Relaxed structures from a DFT study of the etch step (*N)3SiF + HF(g) + HF(g) → (*N)2SiF2 + *NH + HF(g) (HF breaking the Si-N back bond, with a second HF as the proton's relay) on amorphous Si3N4 with 4.3 NH2 and 4.3 NH per nm²

They can include metastable forms, forms that only their symmetry keeps from distorting, and reference structures, such as a clean host or a free molecule. Many lattices were held, and may come from another functional. Learned potentials proposed many of the starting structures, and made any amorphous part.

A slab (2 F, 27 H, 45 N and 31 Si atoms), relaxed in r2SCAN+rVV10 with the first 39 atoms held:
105
Lattice="10.7284 0 0 0.5929 10.8538 0 0 0 25" pbc="T T F"
H 2.188 4.547 6
H 5.754 2.33 6.18
H 10.494 4.261 6.169
H 3.997 7.335 6.398
H 6.981 8.052 6.418
H 3.483 2.948 6.589
H 6.258 10.457 6.727
H 5.228 4.859 6.786
Si 1.007 4.577 6.898
H 1.956 8.568 7.009
H 10.335 1.802 7.179
N 3.734 6.919 7.282
Si 5.192 1.868 7.478
N 3.711 2.662 7.536
N 8.811 6.255 7.483
H 2.967 10.382 7.474
N 5.474 0.144 7.553
H 8.732 0.884 7.606
H 11.187 8.916 7.608
N 0.959 6.191 7.706
Si 7.428 7.49 7.714
N 8.138 0.096 7.828
Si 4.791 5.75 7.882
Si 2.231 7.385 7.867
N 10.335 8.554 8.019
N 1.193 3.546 8.275
Si 10.277 6.88 8.401
N 3.258 10.443 8.433
Si 10.619 2.415 8.501
N 6.178 6.616 8.522
Si 6.697 0.455 8.707
N 6.376 2.136 8.839
Si 2.889 3.427 8.774
Si 9.291 9.658 8.783
Si 8.696 4.95 8.914
N 7.897 8.588 8.904
N 9.094 3.269 8.985
N 3.942 4.813 9.137
N 2.371 7.853 9.543
Si 2.259 0.79 9.623
N 0.54 1.148 9.566
Si 3.501 9.257 9.628
Si 7.483 3.03 9.849
N 9.801 5.98 9.779
N 7.279 4.743 9.895
N 3.04 2.279 10.025
N 4.996 8.621 10.007
Si 6.653 8.916 10.051
Si 6.455 6.213 10.218
N 7.114 10.529 10.345
N 9.653 10.528 10.312
Si 3.984 5.111 10.818
N 3.435 10.554 10.801
Si 10.525 0.281 10.909
H 0.243 3.673 10.92
Si 1.996 7.09 11.13
N 7.093 7.586 11.098
N 5.055 6.301 11.255
N 2.402 5.384 11.415
Si 10.06 5.731 11.428
N 7.718 2.433 11.464
Si 8.437 10.32 11.511
Si 3.688 2.458 11.62
N 4.695 3.788 11.575
N 10.313 4.032 11.605
Si 4.71 7.958 11.633
N 0.973 9.7 11.612
N 0.406 7.046 11.736
N 3.049 8.037 12.149
N 4.753 1.256 12.186
N 10.499 1.396 12.267
Si 9.342 2.739 12.274
Si 4.378 10.713 12.258
H 5.161 4.029 12.447
Si 10.669 8.565 12.412
N 8.999 8.865 12.372
N 8.769 6.018 12.532
Si 7.966 7.513 12.548
Si 6.441 1.723 12.569
N 5.266 9.29 12.597
N 2.34 2.788 12.715
Si 2.146 9.411 12.846
N 7.359 0.33 12.891
Si 2.21 4.498 12.909
Si 1.278 1.492 13.245
N 2.342 0.041 13.292
H 8.956 5.597 13.433
H 5.837 9.157 13.425
F 0.981 4.955 13.808
H 8.084 10.749 13.79
N 6.136 2.735 13.93
N 8.941 3.097 13.906
F 3.412 4.949 13.879
N 0.886 8.794 13.872
H 8.317 3.884 14.022
N 7.091 7.651 14.035
H 6.486 6.889 14.316
H 5.227 2.618 14.357
H 9.763 3.182 14.5
H 1.036 8.053 14.545
H 6.87 2.801 14.618
N 0.731 1.889 14.826
H 7.621 7.98 14.832
H 10.749 1.261 15.184
H 1.464 1.98 15.519

A slab (2 F, 27 H, 45 N and 31 Si atoms), relaxed in r2SCAN+rVV10 with the first 39 atoms held:
105
Lattice="10.7284 0 0 0.5929 10.8538 0 0 0 25" pbc="T T F"
H 2.188 4.547 6
H 5.754 2.33 6.18
H 10.494 4.261 6.169
H 3.997 7.335 6.398
H 6.981 8.052 6.418
H 3.483 2.948 6.589
H 6.258 10.457 6.727
H 5.228 4.859 6.786
Si 1.007 4.577 6.898
H 1.956 8.568 7.009
H 10.335 1.802 7.179
N 3.734 6.919 7.282
Si 5.192 1.868 7.478
N 3.711 2.662 7.536
N 8.811 6.255 7.483
H 2.967 10.382 7.474
N 5.474 0.144 7.553
H 8.732 0.884 7.606
H 11.187 8.916 7.608
N 0.959 6.191 7.706
Si 7.428 7.49 7.714
N 8.138 0.096 7.828
Si 4.791 5.75 7.882
Si 2.231 7.385 7.867
N 10.335 8.554 8.019
N 1.193 3.546 8.275
Si 10.277 6.88 8.401
N 3.258 10.443 8.433
Si 10.619 2.415 8.501
N 6.178 6.616 8.522
Si 6.697 0.455 8.707
N 6.376 2.136 8.839
Si 2.889 3.427 8.774
Si 9.291 9.658 8.783
Si 8.696 4.95 8.914
N 7.897 8.588 8.904
N 9.094 3.269 8.985
N 3.942 4.813 9.137
N 2.371 7.853 9.543
Si 2.257 0.79 9.618
N 0.539 1.141 9.557
Si 3.493 9.26 9.632
Si 7.489 3.027 9.843
N 9.808 5.974 9.777
N 7.282 4.743 9.906
N 3.047 2.269 10.014
N 4.99 8.629 10.002
Si 6.648 8.923 10.046
Si 6.45 6.215 10.217
N 7.114 10.533 10.347
N 9.655 10.521 10.316
Si 3.974 5.111 10.816
N 3.427 10.56 10.808
Si 10.533 0.271 10.905
H 0.228 3.697 10.927
Si 1.986 7.094 11.131
N 7.063 7.6 11.103
N 5.049 6.297 11.254
N 7.742 2.408 11.448
N 2.392 5.386 11.415
Si 10.046 5.744 11.439
Si 8.439 10.329 11.515
Si 3.682 2.449 11.612
N 4.679 3.782 11.556
N 10.297 4.046 11.616
Si 4.713 7.959 11.625
N 0.966 9.692 11.625
N 0.396 7.052 11.736
N 3.05 8.035 12.147
N 4.749 1.256 12.218
N 10.518 1.396 12.245
Si 9.366 2.724 12.253
Si 4.37 10.711 12.271
H 5.173 3.986 12.424
Si 10.657 8.562 12.429
N 8.982 8.859 12.378
Si 6.443 1.739 12.551
N 8.794 6.052 12.563
Si 7.941 7.513 12.555
N 5.264 9.291 12.599
N 2.321 2.775 12.679
N 7.397 0.369 12.908
Si 2.219 4.476 12.897
Si 2.138 9.395 12.859
H 8.456 5.283 13.132
N 2.337 0.023 13.313
Si 1.282 1.468 13.265
H 5.815 9.15 13.441
N 6.199 2.858 13.818
F 0.988 4.882 13.831
H 7.941 10.676 13.756
N 9.037 3.234 13.882
F 3.415 4.939 13.869
N 0.883 8.773 13.879
N 7.015 7.631 14.019
H 6.984 3.354 14.215
H 9.784 3.833 14.216
H 6.292 6.933 14.165
H 5.391 2.785 14.418
H 8.914 2.472 14.541
H 1.019 8.041 14.563
N 0.82 1.693 14.899
H 7.586 7.672 14.856
H 0.514 2.596 15.228
H 1.47 1.287 15.557

A slab (2 F, 27 H, 45 N and 31 Si atoms), relaxed in r2SCAN+rVV10 with the first 39 atoms held:
105
Lattice="10.7284 0 0 0.5929 10.8538 0 0 0 25" pbc="T T F"
H 2.188 4.547 6
H 5.754 2.33 6.18
H 10.494 4.261 6.169
H 3.997 7.335 6.398
H 6.981 8.052 6.418
H 3.483 2.948 6.589
H 6.258 10.457 6.727
H 5.228 4.859 6.786
Si 1.007 4.577 6.898
H 1.956 8.568 7.009
H 10.335 1.802 7.179
N 3.734 6.919 7.282
Si 5.192 1.868 7.478
N 3.711 2.662 7.536
N 8.811 6.255 7.483
H 2.967 10.382 7.474
N 5.474 0.144 7.553
H 8.732 0.884 7.606
H 11.187 8.916 7.608
N 0.959 6.191 7.706
Si 7.428 7.49 7.714
N 8.138 0.096 7.828
Si 4.791 5.75 7.882
Si 2.231 7.385 7.867
N 10.335 8.554 8.019
N 1.193 3.546 8.275
Si 10.277 6.88 8.401
N 3.258 10.443 8.433
Si 10.619 2.415 8.501
N 6.178 6.616 8.522
Si 6.697 0.455 8.707
N 6.376 2.136 8.839
Si 2.889 3.427 8.774
Si 9.291 9.658 8.783
Si 8.696 4.95 8.914
N 7.897 8.588 8.904
N 9.094 3.269 8.985
N 3.942 4.813 9.137
N 2.371 7.853 9.543
Si 2.258 0.79 9.62
N 0.539 1.144 9.56
Si 3.496 9.258 9.629
Si 7.488 3.028 9.843
N 9.809 5.972 9.779
N 7.28 4.742 9.901
N 3.04 2.274 10.022
N 4.992 8.625 10.002
Si 6.65 8.92 10.048
Si 6.453 6.215 10.218
N 7.111 10.532 10.346
N 9.65 10.527 10.315
Si 3.976 5.114 10.813
N 3.435 10.557 10.802
Si 10.529 0.274 10.904
H 0.241 3.687 10.94
Si 1.989 7.095 11.131
N 7.071 7.597 11.102
N 5.052 6.297 11.256
N 7.736 2.412 11.45
N 2.397 5.388 11.417
Si 10.05 5.741 11.442
N 4.687 3.782 11.548
Si 8.435 10.331 11.515
Si 3.685 2.453 11.617
N 10.309 4.041 11.626
Si 4.713 7.959 11.626
N 0.967 9.693 11.614
N 0.398 7.055 11.733
N 3.05 8.037 12.149
N 4.75 1.256 12.215
N 10.51 1.392 12.255
Si 9.353 2.737 12.264
Si 4.373 10.71 12.264
H 5.173 4.003 12.413
Si 10.656 8.566 12.421
N 8.981 8.863 12.377
Si 6.439 1.742 12.548
N 8.786 6.042 12.552
Si 7.947 7.507 12.555
N 5.27 9.291 12.596
N 2.339 2.786 12.708
Si 2.14 9.405 12.85
N 7.392 0.372 12.909
Si 2.218 4.495 12.908
Si 1.281 1.488 13.244
H 8.595 5.308 13.229
N 2.339 0.033 13.295
H 5.814 9.148 13.442
H 7.905 10.665 13.746
N 6.187 2.825 13.845
F 1 4.952 13.818
N 8.994 3.257 13.875
F 3.435 4.937 13.868
N 0.878 8.795 13.876
N 7.027 7.636 14.023
H 6.866 3.508 14.145
H 6.315 6.929 14.18
H 5.308 2.858 14.337
H 9.874 3.47 14.344
H 8.537 2.55 14.443
H 1.018 8.059 14.556
N 0.763 1.9 14.83
H 7.601 7.695 14.857
H 10.792 1.276 15.217
H 1.519 1.988 15.499

A slab (2 F, 27 H, 45 N and 31 Si atoms), relaxed in r2SCAN+rVV10 with the first 39 atoms held:
105
Lattice="10.7284 0 0 0.5929 10.8538 0 0 0 25" pbc="T T F"
H 2.188 4.547 6
H 5.754 2.33 6.18
H 10.494 4.26 6.169
H 3.997 7.335 6.398
H 6.981 8.052 6.418
H 3.483 2.948 6.589
H 6.258 10.457 6.727
H 5.228 4.858 6.786
Si 1.007 4.578 6.898
H 1.956 8.568 7.009
H 10.335 1.802 7.178
N 3.734 6.919 7.282
Si 5.192 1.868 7.478
N 3.711 2.662 7.536
N 8.811 6.255 7.483
H 2.967 10.382 7.474
N 5.474 0.144 7.553
H 8.732 0.884 7.606
H 11.187 8.916 7.608
N 0.959 6.191 7.706
Si 7.428 7.49 7.714
N 8.138 0.096 7.828
Si 4.791 5.75 7.882
Si 2.231 7.385 7.867
N 10.335 8.554 8.019
N 1.193 3.546 8.276
Si 10.277 6.88 8.401
N 3.258 10.443 8.433
Si 10.619 2.415 8.501
N 6.178 6.616 8.522
Si 6.696 0.455 8.708
N 6.376 2.136 8.84
Si 2.89 3.427 8.774
Si 9.291 9.658 8.783
Si 8.696 4.95 8.914
N 7.897 8.588 8.904
N 9.094 3.269 8.985
N 3.942 4.813 9.137
N 2.371 7.853 9.543
Si 2.251 0.792 9.614
N 0.535 1.149 9.565
Si 3.485 9.26 9.639
Si 7.483 3.032 9.848
N 9.804 5.98 9.781
N 7.282 4.751 9.907
N 3.039 2.274 10.019
N 4.988 8.641 9.996
Si 6.636 8.933 10.019
Si 6.436 6.219 10.222
N 7.112 10.534 10.342
N 9.655 10.528 10.303
Si 3.972 5.099 10.813
N 3.405 10.563 10.804
Si 10.529 0.27 10.906
H 0.226 3.685 10.928
Si 2.024 7.101 11.143
N 6.978 7.647 11.148
N 5.036 6.287 11.236
N 2.404 5.384 11.427
Si 10.063 5.747 11.444
N 7.719 2.41 11.456
Si 8.445 10.297 11.494
Si 3.675 2.443 11.616
N 4.689 3.767 11.554
N 10.3 4.041 11.619
Si 4.79 7.961 11.643
N 0.962 9.688 11.618
N 0.427 7.045 11.733
N 3.092 8.062 12.148
N 4.729 1.232 12.204
N 10.484 1.388 12.259
Si 9.34 2.743 12.262
N 8.986 8.826 12.318
Si 4.322 10.705 12.278
H 5.14 4.019 12.428
Si 10.658 8.547 12.41
Si 6.416 1.715 12.537
N 8.805 6.055 12.558
Si 7.925 7.491 12.576
N 2.325 2.776 12.702
N 5.232 9.298 12.702
H 6.195 9.591 12.847
N 7.294 0.28 12.875
Si 2.213 4.488 12.914
Si 2.13 9.393 12.86
H 8.529 5.269 13.144
Si 1.258 1.49 13.247
N 2.304 0.034 13.305
F 0.99 4.945 13.816
H 8.109 10.772 13.79
N 6.194 2.743 13.884
N 8.97 3.284 13.859
F 3.427 4.908 13.88
N 0.865 8.777 13.874
N 6.996 7.428 14.003
H 6.777 3.543 14.08
H 6.21 8.021 14.223
H 5.289 2.794 14.326
H 8.439 2.643 14.438
H 9.841 3.481 14.351
H 0.996 8.042 14.558
N 0.733 1.912 14.826
H 7.398 6.999 14.822
H 10.747 1.302 15.207
H 1.479 1.994 15.507
